Relaxed structures: Fd-3m MgSc2S4(100) on P41212 TeO2(100)

2 cells of MgSc2S4(100) on 3 of TeO2(100), with [011] along [001]; the film is strained by +1.1% and −4.7% in the plane and +1.9% along its normal. The learned potential PET-MAD placed the film on the substrate, for up to three pairs of terminations. DFT then relaxed up to 6 Å on each side of the interface, with the rest of the substrate held and the rest of the film rigid, and the same atoms of each slab alone.

The strained slab of Fd-3m MgSc2S4(100) alone (14 Mg, 56 S and 28 Sc atoms), relaxed in r2SCAN+rVV10:
98
Lattice="0 7.6001 0 -14.3277 0 0 0 0 33.6" pbc="T T F"
S -14.183 7.123 7.004
S -7.018 7.126 7.005
S -10.203 2.044 7.405
S -3.037 2.048 7.405
Sc -1.947 0 7.858
Sc -9.111 7.597 7.86
Mg -13.433 6.42 9.102
Mg -6.268 6.42 9.102
Sc -10.428 2.616 9.718
Sc -3.264 2.617 9.719
S -8.58 4.538 9.663
S -1.416 4.537 9.664
S -12.249 4.454 10.046
S -5.085 4.454 10.047
S -12.309 0.837 10.137
S -5.145 0.837 10.137
S -8.627 0.744 10.17
S -1.463 0.743 10.168
Sc -14.076 2.683 10.186
Sc -6.912 2.683 10.185
Mg -8.724 6.192 11.419
Mg -1.561 6.192 11.419
S -10.509 2.678 12.509
S -3.345 2.678 12.51
Sc -12.226 0.789 12.7
Sc -5.062 0.79 12.7
S -13.969 2.693 12.652
S -6.806 2.693 12.652
Sc -12.211 4.555 12.703
Sc -5.048 4.555 12.703
S -13.956 6.445 12.829
S -6.792 6.445 12.829
S -10.563 6.466 12.871
S -3.399 6.466 12.871
Mg -8.712 2.647 14.127
Mg -1.548 2.647 14.127
S -12.308 0.657 15.306
S -5.144 0.657 15.306
S -12.289 4.633 15.302
S -5.125 4.633 15.302
Sc -14.09 6.444 15.425
Sc -10.508 6.445 15.421
Sc -6.926 6.444 15.425
Sc -3.344 6.445 15.421
S -8.726 0.657 15.539
S -1.562 0.657 15.539
S -8.707 4.633 15.543
S -1.543 4.633 15.543
Mg -12.292 2.645 16.718
Mg -5.128 2.645 16.718
S -14.159 6.434 18.02
S -6.995 6.434 18.02
S -10.431 6.453 18.016
S -3.267 6.453 18.016
Sc -8.712 0.745 18.127
Sc -1.548 0.745 18.127
Sc -8.713 4.544 18.134
Sc -1.55 4.544 18.134
S -14.159 2.635 18.241
S -6.995 2.635 18.241
S -10.43 2.653 18.245
S -3.266 2.653 18.245
Mg -12.294 6.447 19.543
Mg -5.13 6.447 19.543
S -8.66 0.8 20.699
S -1.496 0.8 20.699
S -8.697 4.402 20.692
S -1.534 4.402 20.692
Sc -14.01 2.616 20.78
Sc -6.846 2.616 20.78
Sc -10.443 2.542 20.906
Sc -3.279 2.542 20.906
S -12.156 4.421 20.882
S -4.993 4.421 20.882
S -12.26 0.785 21.072
S -5.096 0.785 21.072
Mg -8.95 6.401 22.04
Mg -1.786 6.401 22.04
S -14.004 2.844 23.258
S -6.84 2.844 23.258
S -14.016 6.296 23.292
S -6.853 6.296 23.292
Sc -12.171 4.546 23.351
Sc -5.007 4.546 23.351
S -10.593 2.589 23.641
S -3.429 2.589 23.641
Sc -12.615 0.797 23.786
Sc -5.452 0.797 23.786
S -10.581 6.523 23.927
S -3.417 6.523 23.927
Mg -8.432 2.74 25.121
Mg -1.268 2.74 25.121
Sc -8.33 6.461 25.309
Sc -1.166 6.461 25.309
S -14.164 0.84 25.862
S -7 0.84 25.862
S -8.186 4.554 26.579
S -1.022 4.554 26.579
